Relaxed structures from a DFT study of these cases:
- tetrakis(dimethylamido)hafnium adsorbed on a full inhibitor layer of (dimethylamino)trimethylsilane (bound by SiMe3(NMe2) + H* → SiC3H9* + C2H7N; 2.7 per nm²) on amorphous MoO3 with 4.1 OH per nm² (a model of molybdenum's native oxide)
- the reaction Hf(NMe2)4 → Hf(NMe2)3* + NMe2* (Hf(NMe2)4 = tetrakis(dimethylamido)hafnium) at a full inhibitor layer of (dimethylamino)trimethylsilane (bound by SiMe3(NMe2) + H* → SiC3H9* + C2H7N; 2.7 per nm²) on amorphous MoO3 with 4.1 OH per nm² (a model of molybdenum's native oxide)
- the reaction O-H* + Hf(NMe2)4 → O-Hf(NMe2)3* + HNMe2 (Hf(NMe2)4 = tetrakis(dimethylamido)hafnium) at a full inhibitor layer of (dimethylamino)trimethylsilane (bound by SiMe3(NMe2) + H* → SiC3H9* + C2H7N; 2.7 per nm²) on amorphous MoO3 with 4.1 OH per nm² (a model of molybdenum's native oxide)
- the reaction O-[C3H9Si]* + Hf(NMe2)4 → O-Hf(NMe2)3* + [C3H9Si]NMe2 (Hf(NMe2)4 = tetrakis(dimethylamido)hafnium) at a full inhibitor layer of (dimethylamino)trimethylsilane (bound by SiMe3(NMe2) + H* → SiC3H9* + C2H7N; 2.7 per nm²) on amorphous MoO3 with 4.1 OH per nm² (a model of molybdenum's native oxide)
- tetrakis(dimethylamido)hafnium adsorbed on a full inhibitor layer of (dimethylamino)trimethylsilane (bound by SiMe3(NMe2) + H* → SiC3H9* + C2H7N; 2.7 per nm²), less one molecule per cell, on amorphous MoO3 with 4.1 OH per nm² (a model of molybdenum's native oxide)
- the reaction O-H* + Hf(NMe2)4 → O-Hf(NMe2)3* + HNMe2 (Hf(NMe2)4 = tetrakis(dimethylamido)hafnium) at a full inhibitor layer of (dimethylamino)trimethylsilane (bound by SiMe3(NMe2) + H* → SiC3H9* + C2H7N; 2.7 per nm²), less one molecule per cell, on amorphous MoO3 with 4.1 OH per nm² (a model of molybdenum's native oxide)
- the reaction Hf(NMe2)4 → Hf(NMe2)3* + NMe2* (Hf(NMe2)4 = tetrakis(dimethylamido)hafnium) at a full inhibitor layer of (dimethylamino)trimethylsilane (bound by SiMe3(NMe2) + H* → SiC3H9* + C2H7N; 2.7 per nm²), less one molecule per cell, on amorphous MoO3 with 4.1 OH per nm² (a model of molybdenum's native oxide)
- the reaction O-[C3H9Si]* + Hf(NMe2)4 → O-Hf(NMe2)3* + [C3H9Si]NMe2 (Hf(NMe2)4 = tetrakis(dimethylamido)hafnium) at a full inhibitor layer of (dimethylamino)trimethylsilane (bound by SiMe3(NMe2) + H* → SiC3H9* + C2H7N; 2.7 per nm²), less one molecule per cell, on amorphous MoO3 with 4.1 OH per nm² (a model of molybdenum's native oxide)

They can include metastable forms and reference structures, such as a clean host or a free molecule. Learned potentials proposed many of the starting structures, and made any amorphous part.

A slab (C15H47HfMo24N3O75Si3), relaxed in r2SCAN+rVV10 with the first 43 atoms held:
168
Lattice="13 0 0 -6.5 11.2583 0 0 0 32.5" pbc="T T F"
O -2.151 4.494 6
O -0.95 9.185 7.229
O 8.567 1.091 7.396
Mo -2.117 4.834 7.626
O -1.539 6.527 7.747
O 6.435 5.624 7.984
O 9.152 5.327 8.115
O -0.499 4.087 8.322
O 10.257 3.019 8.43
O 5.813 8.746 8.506
O 2.169 2.164 8.592
O 3.189 4.625 8.637
Mo -1.074 8.255 8.609
O 0.763 7.199 8.722
Mo 8.963 1.84 8.828
O 2.924 8.847 8.979
O 7.749 3.328 9.081
Mo 7.602 5.463 9.164
O -2.623 8.65 9.317
O 4.824 2.537 9.488
Mo 2.947 3.269 9.6
O 0.022 9.267 9.84
O 9.829 0.616 9.915
O -0.38 1.605 9.937
O 7.693 7.056 9.885
Mo 1.635 8.255 9.87
Mo -0.291 3.282 9.985
O -5.095 9.765 10.029
O 7.378 1.193 10.089
Mo 6.277 8.704 10.109
O -2.503 11.09 10.23
Mo 6.331 2.698 10.397
O 1.331 3.843 10.587
O 6.424 4.612 10.554
O -1.199 6.78 10.633
O 5.244 7.024 10.683
O 5.21 9.742 10.908
Mo -3.538 9.984 10.949
O 9.081 5.018 10.977
O -1.529 3.874 11.064
O 2.178 7.141 11.236
O 3.85 4.557 11.278
O 2.118 9.838 11.312
O 3.052 2.078 11.451
Mo 8.994 0.258 11.616
O 9.044 2.466 11.723
Mo 4.935 5.737 11.872
O 5.971 2.453 12.05
O -2.671 8.616 11.998
Mo 9.669 4.04 12.29
Mo -1.48 7.254 12.257
O 7.192 8.216 12.342
O -4.102 10.899 12.34
O 10.309 0.232 12.637
O 7.5 0.499 12.818
O 0.168 7.737 12.781
O 0.825 2.011 12.945
O -2.108 5.764 12.981
Mo 2.735 1.694 13.118
O 6.091 5.025 13.083
O 3.942 6.655 13.083
Mo 2.009 7.038 13.196
O 11.106 3.143 13.511
O 4.52 0.823 13.572
O 8.643 4.431 13.654
O 1.478 5.554 13.788
O 3.199 3.09 13.937
Mo 6.25 1.144 13.976
Mo 7.027 8.342 14.071
Mo -0.515 2.237 14.21
O 5.614 9.281 14.449
O -1.881 8.041 14.523
O 2.183 8.157 14.483
O 6.635 2.807 14.629
H -1.877 5.358 14.653
O 11.909 0.699 14.81
O 6.927 6.693 14.798
O -4.557 9.12 14.827
O 2.033 0.727 14.885
Mo 6.668 4.736 14.919
H 2.797 9.584 14.882
O 3.224 10.44 15.162
O 6.526 0.136 15.287
O 0.117 3.082 15.527
O -1.795 5.124 15.609
O 5.228 4.798 15.749
H 0.546 6.589 15.809
O -2.715 10.322 15.911
Mo -2.699 8.369 16.004
Mo 4.771 10.434 16.145
H 4.664 2.081 16.194
O -3.686 6.921 16.197
O 7.908 4.692 16.31
Mo -4.444 10.939 16.319
H 1.094 9.701 16.483
O 6.796 10.603 16.496
Mo 9.772 4.793 16.706
H 2.321 3.814 16.836
H 1.893 6.419 16.927
C 0.804 6.468 16.86
O 4.638 8.941 16.92
O 9.926 3.055 17.047
H 5.3 0.812 17.248
C 4.936 1.839 17.227
H 0.39 5.509 17.172
O -1.428 8.152 17.282
O 10.835 0.356 17.404
H 5.751 2.509 17.509
O -4.149 9.255 17.487
C 1.075 9.456 17.543
O 2.328 0.908 17.634
Si 0.147 7.885 17.84
C 2.703 3.763 17.859
H 3.508 4.499 17.941
H 6.205 7.562 17.85
H 2.106 9.345 17.886
H 0.622 10.301 18.068
Si 3.398 2.09 18.217
O -2.858 5.399 18.233
H 7.503 6.427 18.242
H -0.329 2.512 18.338
H 1.905 4.057 18.539
C 6.966 7.311 18.591
Hf 10.055 1.713 18.805
H -0.263 4.191 18.87
Si -4.864 8.723 18.902
H 6.786 3.632 18.969
H 4.009 9.695 18.971
H 6.43 10.554 19.142
C -0.462 3.166 19.212
H 8.427 4.185 19.326
H 6.291 1.122 19.449
N 8.169 2.096 19.488
H 6.451 7.049 19.52
C 7.667 3.453 19.602
H -2.924 7.347 19.591
C 0.05 7.493 19.655
C -5.723 10.169 19.713
N 11.21 3.056 19.768
H -0.601 6.636 19.84
H 0.311 2.893 19.947
H -5.021 10.99 19.867
H 7.65 0.137 20.019
C 7.225 1.14 20.024
C 3.568 1.75 20.038
H 1.052 7.238 20.014
C -3.481 8.177 20.026
C 3.799 9.966 20.003
N 10.237 0.135 20.181
H 3.933 0.739 20.23
H -0.317 8.333 20.247
H -2.784 8.997 20.215
H 2.849 9.486 20.299
H 2.609 1.869 20.548
H 4.275 2.452 20.487
H 7.369 3.669 20.64
H 4.58 9.516 20.633
H -1.812 4.959 20.665
H 6.905 9.866 20.696
C -2 3.907 20.912
H -3.883 7.849 20.989
H 6.958 1.393 21.063
H 9.972 3.826 21.268
C 10.121 0.447 21.589
H -1.328 3.632 21.739
H 10.005 1.519 21.754
H 2.752 11.2 22.041
H 11.01 0.111 22.144

A slab (C15H47HfMo24N3O75Si3), relaxed in r2SCAN+rVV10 with the first 43 atoms held:
168
Lattice="13 0 0 -6.5 11.2583 0 0 0 32.5" pbc="T T F"
O -2.151 4.494 6
O -0.95 9.185 7.229
O 8.567 1.091 7.396
Mo -2.117 4.834 7.626
O -1.539 6.527 7.747
O 6.435 5.624 7.984
O 9.152 5.327 8.115
O -0.499 4.087 8.322
O 10.257 3.019 8.43
O 5.813 8.746 8.506
O 2.169 2.164 8.592
O 3.189 4.625 8.637
Mo -1.074 8.255 8.609
O 0.763 7.199 8.722
Mo 8.963 1.84 8.828
O 2.924 8.847 8.979
O 7.749 3.328 9.081
Mo 7.602 5.463 9.164
O -2.623 8.65 9.317
O 4.824 2.537 9.488
Mo 2.947 3.269 9.6
O 0.022 9.267 9.84
O 9.829 0.616 9.915
O -0.38 1.605 9.937
O 7.693 7.056 9.885
Mo 1.635 8.255 9.87
Mo -0.291 3.282 9.985
O -5.095 9.765 10.029
O 7.378 1.193 10.089
Mo 6.277 8.704 10.109
O -2.503 11.09 10.23
Mo 6.331 2.698 10.397
O 1.331 3.843 10.587
O 6.424 4.612 10.554
O -1.199 6.78 10.633
O 5.244 7.024 10.683
O 5.21 9.742 10.908
Mo -3.538 9.984 10.949
O 9.081 5.018 10.977
O -1.529 3.874 11.064
O 2.178 7.141 11.236
O 3.85 4.557 11.278
O 2.118 9.838 11.312
O 3.047 2.08 11.455
Mo 8.999 0.257 11.62
O 9.053 2.469 11.722
Mo 4.927 5.743 11.876
O 5.973 2.446 12.049
O -2.659 8.624 12.008
Mo 9.669 4.042 12.291
Mo -1.476 7.257 12.254
O 7.275 8.223 12.341
O -4.101 10.893 12.343
O 10.318 0.233 12.64
O 7.521 0.508 12.823
O 0.169 7.749 12.773
O 0.812 1.954 12.965
O -2.111 5.769 12.984
Mo 2.749 1.7 13.123
O 6.091 5.059 13.062
O 3.924 6.659 13.096
Mo 2.005 7.028 13.195
O 11.112 3.137 13.51
O 4.499 0.854 13.592
O 8.639 4.429 13.658
O 1.447 5.546 13.762
O 3.147 3.12 13.933
Mo 6.259 1.143 13.988
Mo 7.098 8.355 14.065
Mo -0.519 2.228 14.221
O 5.687 9.33 14.419
O -1.855 8.041 14.55
O 2.155 8.133 14.506
H -1.892 5.361 14.637
O 6.65 2.759 14.651
O 6.971 6.734 14.808
O 2.045 0.733 14.923
O 11.887 0.717 14.89
Mo 6.675 4.761 14.909
O -4.486 9.12 14.857
H 2.799 9.497 14.87
O 3.272 10.343 15.139
O 6.515 0.093 15.278
O 0.142 3.106 15.505
O -1.815 5.127 15.594
O 5.258 4.793 15.774
H 0.561 6.47 15.851
Mo -2.672 8.372 16.026
O -2.683 10.339 15.958
Mo 4.823 10.333 16.095
O -3.642 6.926 16.246
H 4.734 2.091 16.257
Mo -4.41 10.941 16.338
O 7.972 4.672 16.365
H 1.111 9.623 16.39
O 6.83 10.569 16.518
Mo 9.762 4.774 16.701
C 0.802 6.397 16.91
O 4.712 8.827 16.854
O 9.993 2.984 16.979
H 2.251 3.79 17.014
H 1.889 6.317 16.993
H 5.36 0.793 17.275
C 4.992 1.818 17.285
H 0.355 5.468 17.267
O -1.389 8.168 17.308
O 10.851 0.194 17.436
O -4.112 9.25 17.531
C 1.152 9.404 17.455
H 5.801 2.487 17.588
O 2.354 0.905 17.675
H 2.2 9.267 17.729
Si 0.183 7.872 17.826
H 3.633 4.441 17.88
H 6.25 7.517 17.881
C 2.788 3.751 17.965
H 0.751 10.276 17.975
H -0.266 2.06 18.096
Si 3.45 2.05 18.269
O -2.889 5.323 18.265
H 7.553 6.397 18.282
Hf 10.074 1.685 18.57
H -0.035 3.733 18.599
C 7.011 7.279 18.626
H 2.127 4.115 18.75
Si -4.821 8.696 18.925
C -0.279 2.729 18.966
H 4.186 9.6 18.976
H 6.489 10.538 19.14
H 6.911 3.556 19.173
H 8.594 4.027 19.407
H 6.335 1.071 19.515
N 8.261 1.936 19.461
H 0.521 2.396 19.641
N -1.568 2.724 19.629
H 6.498 7.018 19.558
H -2.908 7.302 19.629
C 7.834 3.304 19.713
C 0.117 7.554 19.663
C -5.701 10.133 19.749
H -0.569 6.737 19.895
H -4.996 10.944 19.946
H 1.167 11.221 19.861
C 7.315 0.986 19.998
H 1.112 7.265 20.016
C 3.851 9.851 19.979
C 3.633 1.665 20.085
C -3.448 8.145 20.062
H 2.856 9.403 20.13
N 10.242 0.014 20.16
H 3.978 0.641 20.247
H -0.205 8.432 20.228
H -2.736 8.954 20.241
H 4.361 2.341 20.541
H -1.337 4.636 20.463
H 2.686 1.791 20.616
H 4.517 9.399 20.721
H 6.886 9.812 20.71
H 7.644 3.462 20.786
C -1.626 3.619 20.756
H -3.853 7.829 21.029
H 7.16 1.15 21.077
H 10.363 3.666 21.164
C 10.18 0.376 21.551
H -0.944 3.294 21.555
H 9.915 1.423 21.67
H 11.159 0.199 22.018
H 2.954 11.007 22.083

A slab (C17H54HfMo24N4O75Si3), relaxed in r2SCAN+rVV10 with the first 43 atoms held:
178
Lattice="13 0 0 -6.5 11.2583 0 0 0 30" pbc="T T F"
O -2.151 4.494 6
O -0.95 9.185 7.229
O 8.567 1.091 7.396
Mo -2.117 4.834 7.626
O -1.539 6.527 7.747
O 6.435 5.624 7.984
O 9.152 5.327 8.115
O -0.499 4.087 8.322
O 10.257 3.019 8.43
O 5.813 8.746 8.506
O 2.169 2.164 8.592
O 3.189 4.625 8.637
Mo -1.074 8.255 8.609
O 0.763 7.199 8.722
Mo 8.963 1.84 8.828
O 2.924 8.847 8.979
O 7.749 3.328 9.081
Mo 7.602 5.463 9.164
O -2.623 8.65 9.317
O 4.824 2.537 9.488
Mo 2.947 3.269 9.6
O 0.022 9.267 9.84
O 9.829 0.616 9.915
O -0.38 1.605 9.937
O 7.693 7.056 9.885
Mo 1.635 8.255 9.87
Mo -0.291 3.282 9.985
O -5.095 9.765 10.029
O 7.378 1.193 10.089
Mo 6.277 8.704 10.109
O -2.503 11.09 10.23
Mo 6.331 2.698 10.397
O 1.331 3.843 10.587
O 6.424 4.612 10.554
O -1.199 6.78 10.633
O 5.244 7.024 10.683
O 5.21 9.742 10.908
Mo -3.538 9.984 10.949
O 9.081 5.018 10.977
O -1.529 3.874 11.064
O 2.178 7.141 11.236
O 3.85 4.557 11.278
O 2.118 9.838 11.312
O 3.048 2.054 11.478
Mo 9.018 0.254 11.623
O 9.025 2.458 11.689
Mo 4.903 5.764 11.89
O 5.952 2.422 12.047
O -2.707 8.586 11.984
Mo 9.661 4.031 12.273
Mo -1.497 7.232 12.259
O 7.195 8.328 12.409
O -4.07 10.876 12.374
O 10.313 0.21 12.679
O 7.53 0.504 12.834
O 0.159 7.758 12.773
O -2.109 5.741 12.948
O 0.829 1.857 13.013
Mo 2.76 1.667 13.146
O 6.108 5.098 13.064
O 3.928 6.709 13.079
Mo 2.023 7.267 13.219
O 11.058 2.985 13.399
O 8.631 4.429 13.62
O 4.53 0.779 13.652
O 3.18 3.104 13.914
Mo 6.292 1.177 13.986
Mo 7.118 8.421 14.143
Mo -0.534 2.267 14.195
O 1.581 5.961 14.191
O 2.332 8.637 14.193
O -1.878 8.052 14.497
O 6.63 2.836 14.593
O 5.775 9.433 14.652
O 6.976 6.761 14.808
Mo 6.723 4.784 14.899
O -4.395 9.067 14.893
H 2.945 9.842 14.985
H -2.248 10.765 15.049
O 2.192 0.781 15.076
O 12.052 0.865 15.155
O 0.105 3.466 15.217
O 6.584 0.2 15.326
O 3.399 10.59 15.473
H -0.802 4.77 15.72
O 5.289 4.85 15.749
O -2.476 10.389 15.921
Mo -2.648 8.28 16.014
O -1.473 5.404 16.064
H 2.238 3.696 16.231
O 7.996 4.656 16.206
O 10.223 3.034 16.267
O -3.562 6.825 16.292
H 1.42 7.344 16.398
Mo 4.97 10.477 16.392
H 4.792 2.463 16.541
Mo -4.305 11.063 16.558
Mo 9.903 4.657 16.659
H 1.587 9.071 16.725
O -6.054 10.689 16.757
H 1.443 5.091 16.943
O 4.816 8.96 17.095
H 6.394 2.065 17.165
C 2.155 4.282 17.155
O -1.321 8.147 17.231
C 1.492 8.089 17.194
H 0.246 2.309 17.333
H 3.137 4.727 17.345
H 6.67 7.398 17.294
H 5.065 0.946 17.419
C 5.327 2.004 17.393
O -3.9 9.271 17.484
H 8.062 0.192 17.689
O 11.072 0.312 17.799
O 2.619 0.87 17.841
H 8.56 1.872 17.828
H 2.41 7.886 17.751
H -0.357 3.76 18.134
C 0.394 2.961 18.206
H 5.781 4.603 18.176
N 1.732 3.481 18.282
H 7.605 6.265 18.272
C 7.111 7.237 18.276
Si -0.003 8.034 18.28
C 8.423 0.946 18.39
O 9.919 4.734 18.355
N 5.04 2.662 18.659
H 6.992 3.471 18.776
H -0.975 5.833 18.836
Si -4.71 8.572 18.806
H -0.418 10.416 18.795
C 5.945 3.782 18.888
H 6.283 7.195 18.991
Si 10.052 0.489 19.135
H 7.651 1.111 19.146
H 0.168 2.367 19.096
H 0.747 5.851 19.193
C -0.167 6.446 19.239
H 6.49 10.238 19.204
H 3.084 5.685 19.333
H -2.885 7.014 19.413
H 3.246 9.288 19.403
C -0.126 9.536 19.372
Hf 3.161 2.615 19.479
H 10.779 2.786 19.702
C -5.599 9.931 19.716
H 0.84 9.748 19.833
H -4.969 10.814 19.849
H 5.817 4.179 19.895
C -3.429 7.813 19.917
C 3.557 10.118 20.04
C 10.705 1.834 20.23
H -0.851 9.39 20.172
H -0.397 6.639 20.289
H -2.721 8.545 20.303
C 3.373 5.586 20.38
H 4.552 9.889 20.426
H 4.351 6.078 20.506
H 11.678 1.578 20.654
H 7.124 9.557 20.707
N 3.426 4.198 20.782
H -3.941 7.359 20.771
H 4.463 0.029 20.851
H 2.876 10.165 20.894
N 2.769 1.248 20.965
H 2.649 6.154 20.984
H 10.009 1.975 21.063
H 1.027 2.345 21.394
C 3.599 0.196 21.497
H -3.448 10.503 21.59
H 0.931 0.627 21.826
C 1.603 1.497 21.783
C 3.866 4.085 22.152
H 4.855 4.551 22.295
H 3.973 0.445 22.504
H 3.938 3.04 22.452
H 1.881 1.749 22.818
H 3.177 4.597 22.842

A slab (C17H54HfMo24N4O75Si3), relaxed in r2SCAN+rVV10 with the first 43 atoms held:
178
Lattice="13 0 0 -6.5 11.2583 0 0 0 30" pbc="T T F"
O -2.151 4.494 6
O -0.95 9.185 7.229
O 8.567 1.091 7.396
Mo -2.117 4.834 7.626
O -1.539 6.527 7.747
O 6.435 5.624 7.984
O 9.152 5.327 8.115
O -0.499 4.087 8.322
O 10.257 3.019 8.43
O 5.813 8.746 8.506
O 2.169 2.164 8.592
O 3.189 4.625 8.637
Mo -1.074 8.255 8.609
O 0.763 7.199 8.722
Mo 8.963 1.84 8.828
O 2.924 8.847 8.979
O 7.749 3.328 9.081
Mo 7.602 5.463 9.164
O -2.623 8.65 9.317
O 4.824 2.537 9.488
Mo 2.947 3.269 9.6
O 0.022 9.267 9.84
O 9.829 0.616 9.915
O -0.38 1.605 9.937
O 7.693 7.056 9.885
Mo 1.635 8.255 9.87
Mo -0.291 3.282 9.985
O -5.095 9.765 10.029
O 7.378 1.193 10.089
Mo 6.277 8.704 10.109
O -2.503 11.09 10.23
Mo 6.331 2.698 10.397
O 1.331 3.843 10.587
O 6.424 4.612 10.554
O -1.199 6.78 10.633
O 5.244 7.024 10.683
O 5.21 9.742 10.908
Mo -3.538 9.984 10.949
O 9.081 5.018 10.977
O -1.529 3.874 11.064
O 2.178 7.141 11.236
O 3.85 4.557 11.278
O 2.118 9.838 11.312
O 3.029 2.055 11.47
Mo 9.021 0.254 11.63
O 9.082 2.456 11.692
Mo 4.911 5.76 11.884
O -2.673 8.621 12.009
O 5.962 2.432 12.051
Mo 9.681 4.039 12.274
Mo -1.499 7.238 12.255
O 7.297 8.364 12.37
O -4.084 10.889 12.36
O 10.331 0.205 12.661
O 0.155 7.725 12.79
O 7.556 0.542 12.861
O -2.148 5.767 12.946
O 6.151 5.115 13.021
Mo 2.751 1.668 13.14
O 0.827 1.907 13.06
O 3.931 6.68 13.091
Mo 2.013 7.166 13.208
O 11.117 3.075 13.482
O 4.518 0.779 13.617
O 8.63 4.385 13.627
O 3.214 3.094 13.906
Mo 6.266 1.195 13.981
O 1.547 5.796 14.076
Mo 7.186 8.429 14.106
Mo -0.525 2.256 14.276
O 2.273 8.483 14.265
O 6.536 2.849 14.636
O -1.847 8.089 14.61
O 5.759 9.332 14.576
O 7.143 6.75 14.737
Mo 6.754 4.814 14.857
O -4.401 9.148 14.936
H 2.875 9.73 14.899
O 2.161 0.729 15.054
O 11.986 0.779 15.067
H -2.191 10.732 15.169
O 6.508 0.196 15.315
O 3.342 10.511 15.325
O 0.122 3.312 15.452
H -0.875 4.692 15.648
O 5.304 5.025 15.648
O -1.587 5.329 15.879
O -2.473 10.387 16.034
Mo -2.579 8.278 16.147
H 3.358 3.57 16.165
O 7.986 4.63 16.221
O -3.553 6.864 16.349
H 1.489 6.94 16.287
Mo 4.88 10.377 16.295
O 10.19 2.946 16.42
Mo -4.396 10.985 16.512
Mo 9.862 4.597 16.656
H 1.641 8.654 16.681
O 6.853 10.596 16.696
O 4.707 8.853 16.975
H 8.219 1.15 17.088
C 3.06 3.973 17.143
H 3.255 5.053 17.1
C 1.557 7.655 17.109
H 1.983 3.824 17.247
H 5.634 2.979 17.312
H 6.647 7.437 17.251
O -1.253 8.047 17.379
H 1.299 10.727 17.371
O -3.923 9.258 17.537
O 10.877 0.194 17.687
H 2.483 7.445 17.652
O 2.39 0.833 17.81
C 8.085 0.394 17.867
H 0.381 2.594 17.933
H -0.214 5.063 17.9
N 3.766 3.349 18.228
C 5.198 3.476 18.194
H 5.516 4.527 18.155
H 7.525 6.252 18.218
C 7.051 7.234 18.242
Si 0.103 7.49 18.232
O 9.928 4.824 18.337
H 7.256 0.717 18.498
H 4.954 0.607 18.651
H -0.615 1.386 18.731
C -0.088 5.726 18.754
Si -4.746 8.525 18.833
Si 9.647 0.305 18.852
C -0.102 2.344 18.881
H 6.2 7.194 18.929
H 5.644 3.024 19.087
H -0.868 3.104 19.074
H 6.584 10.338 19.232
H 9.809 2.748 19.307
H 0.844 5.443 19.255
H -1.777 10.263 19.321
H -0.912 5.558 19.446
H -2.932 6.932 19.381
H 3.308 9.127 19.357
C 4.897 0.053 19.598
Hf 2.853 2.14 19.632
H 0.543 9.559 19.551
C 0.305 8.519 19.766
C -5.613 9.862 19.797
C 9.766 1.83 19.895
C -3.465 7.722 19.912
C 3.394 10.058 19.92
N 0.858 2.262 19.958
H 5.886 0.113 20.079
H -4.912 10.637 20.115
H 1.144 8.093 20.325
H -2.746 8.443 20.301
H -0.573 8.484 20.411
H 4.393 10.094 20.363
N 3.864 0.586 20.453
H 8.849 1.867 20.494
H 10.608 1.82 20.585
H 6.949 9.411 20.694
H 2.668 10.034 20.735
H -3.966 7.255 20.766
H -0.304 1.051 21.245
C 0.246 2.005 21.239
H 1.572 4.527 21.201
N 3.341 3.41 21.251
H 3.053 5.504 21.303
H -0.468 2.798 21.51
H 5.193 2.515 21.637
H 5.226 4.292 21.615
C 2.572 4.569 21.633
H -2.94 10.173 21.718
C -2.67 11.239 21.758
C 4.628 3.41 21.899
H 1.006 1.96 22.023
H 4.808 0.047 22.261
H 3.095 0.485 22.39
H 2.474 4.638 22.728
H 4.525 3.445 22.996

A slab (C17H54HfMo24N4O75Si3), relaxed in r2SCAN+rVV10 with the first 43 atoms held:
178
Lattice="13 0 0 -6.5 11.2583 0 0 0 30" pbc="T T F"
O -2.151 4.494 6
O -0.95 9.185 7.229
O 8.567 1.091 7.396
Mo -2.117 4.834 7.626
O -1.539 6.527 7.747
O 6.435 5.624 7.984
O 9.152 5.327 8.115
O -0.499 4.087 8.322
O 10.257 3.019 8.43
O 5.813 8.746 8.506
O 2.169 2.164 8.592
O 3.189 4.625 8.637
Mo -1.074 8.255 8.609
O 0.763 7.199 8.722
Mo 8.963 1.84 8.828
O 2.924 8.847 8.979
O 7.749 3.328 9.081
Mo 7.602 5.463 9.164
O -2.623 8.65 9.317
O 4.824 2.537 9.488
Mo 2.947 3.269 9.6
O 0.022 9.267 9.84
O 9.829 0.616 9.915
O -0.38 1.605 9.937
O 7.693 7.056 9.885
Mo 1.635 8.255 9.87
Mo -0.291 3.282 9.985
O -5.095 9.765 10.029
O 7.378 1.193 10.089
Mo 6.277 8.704 10.109
O -2.503 11.09 10.23
Mo 6.331 2.698 10.397
O 1.331 3.843 10.587
O 6.424 4.612 10.554
O -1.199 6.78 10.633
O 5.244 7.024 10.683
O 5.21 9.742 10.908
Mo -3.538 9.984 10.949
O 9.081 5.018 10.977
O -1.529 3.874 11.064
O 2.178 7.141 11.236
O 3.85 4.557 11.278
O 2.118 9.838 11.312
O 3.023 2.058 11.487
Mo 9.018 0.254 11.628
O 9.072 2.458 11.7
Mo 4.914 5.76 11.882
O 5.95 2.427 12.047
O -2.678 8.618 12.003
Mo 9.685 4.04 12.272
Mo -1.495 7.24 12.256
O 7.281 8.361 12.375
O -4.084 10.885 12.365
O 10.326 0.208 12.662
O 7.539 0.529 12.846
O 0.157 7.729 12.788
O -2.134 5.765 12.948
O 6.177 5.134 13.003
O 0.81 1.878 13.061
O 3.93 6.673 13.094
Mo 2.735 1.665 13.152
Mo 2.014 7.155 13.209
O 11.116 3.067 13.479
O 4.504 0.794 13.639
O 8.649 4.405 13.63
O 3.167 3.094 13.93
Mo 6.265 1.19 13.973
O 1.534 5.778 14.059
Mo 7.165 8.431 14.111
Mo -0.534 2.246 14.281
O 2.264 8.458 14.286
O 6.591 2.845 14.598
O -1.863 8.099 14.59
O 5.734 9.331 14.572
O 7.127 6.761 14.747
Mo 6.763 4.804 14.842
O -4.421 9.154 14.946
H 2.853 9.724 14.889
O 2.131 0.736 15.091
O 11.969 0.779 15.089
H -2.215 10.754 15.186
O 6.52 0.19 15.305
O 3.321 10.515 15.298
O 0.128 3.311 15.441
O 5.278 5.015 15.566
H -0.853 4.691 15.673
O -1.56 5.331 15.912
H 4.439 2.574 15.984
O -2.497 10.39 16.044
H 2.809 4.356 16.123
Mo -2.602 8.28 16.126
O 7.98 4.646 16.216
O -3.557 6.85 16.325
H 1.443 6.925 16.34
Mo 4.845 10.371 16.287
O 10.177 2.953 16.381
Mo -4.43 10.956 16.526
Mo 9.863 4.604 16.642
H 1.625 8.642 16.695
O 6.815 10.561 16.703
O 4.645 8.845 16.956
C 4.647 2.643 17.063
C 1.522 7.656 17.148
H 8.071 1.191 17.198
H 5.579 3.219 17.168
C 3.001 4.45 17.199
H 6.617 7.487 17.233
H 3.677 5.308 17.332
H 4.844 1.634 17.442
O -1.28 8.065 17.356
H 1.263 10.728 17.351
O -3.935 9.228 17.541
O 10.824 0.185 17.677
H 2.06 4.693 17.701
H 2.443 7.443 17.697
N 3.55 3.244 17.759
C 8.01 0.367 17.915
O 2.362 0.751 17.863
H 0.337 2.807 17.88
H -0.312 5.135 18.045
H 7.432 6.27 18.211
C 6.994 7.27 18.231
O 9.917 4.8 18.327
Si 0.055 7.555 18.262
H -0.685 1.528 18.527
H 7.182 0.586 18.595
C -0.182 2.467 18.785
Si -4.761 8.512 18.84
Si 9.604 0.289 18.852
C -0.182 5.828 18.874
H 6.129 7.254 18.901
H -0.956 3.207 19.019
H -1.91 11.154 19.005
H 9.753 2.733 19.271
H 6.687 10.427 19.262
Hf 2.726 2.385 19.444
H 0.724 5.537 19.415
H -2.99 6.865 19.362
H 3.261 9.114 19.369
H -1.03 5.716 19.549
H 0.384 9.71 19.475
C 0.209 8.668 19.738
C -5.556 9.879 19.827
C 9.727 1.825 19.875
N 0.75 2.287 19.874
H 5.08 4.144 19.861
C -3.524 7.638 19.915
C 3.375 10.047 19.922
C 4.645 0.002 20.092
H 4.375 5.731 20.196
H -4.815 10.6 20.182
H 1.064 8.32 20.323
H 4.389 10.076 20.33
H 5.703 0.114 20.373
H -2.808 8.32 20.37
H -0.671 8.607 20.377
H 8.818 1.864 20.486
C 4.426 4.687 20.546
H -2.195 10.311 20.531
N 3.86 1.11 20.571
H 10.578 1.835 20.553
N 3.112 4.085 20.601
H -4.068 7.134 20.721
H 6.958 9.435 20.702
H 2.676 10.039 20.761
H -0.404 0.939 21.017
C 0.147 1.887 21.116
H 2.201 5.852 21.312
H -0.563 2.643 21.487
H 1.264 4.363 21.544
H 4.902 4.706 21.539
C 2.272 4.776 21.545
H 0.911 1.742 21.885
C 3.937 1.207 22.013
H 4.975 1.352 22.35
H 3.353 2.054 22.378
H 3.564 0.293 22.499
H 2.679 4.714 22.568
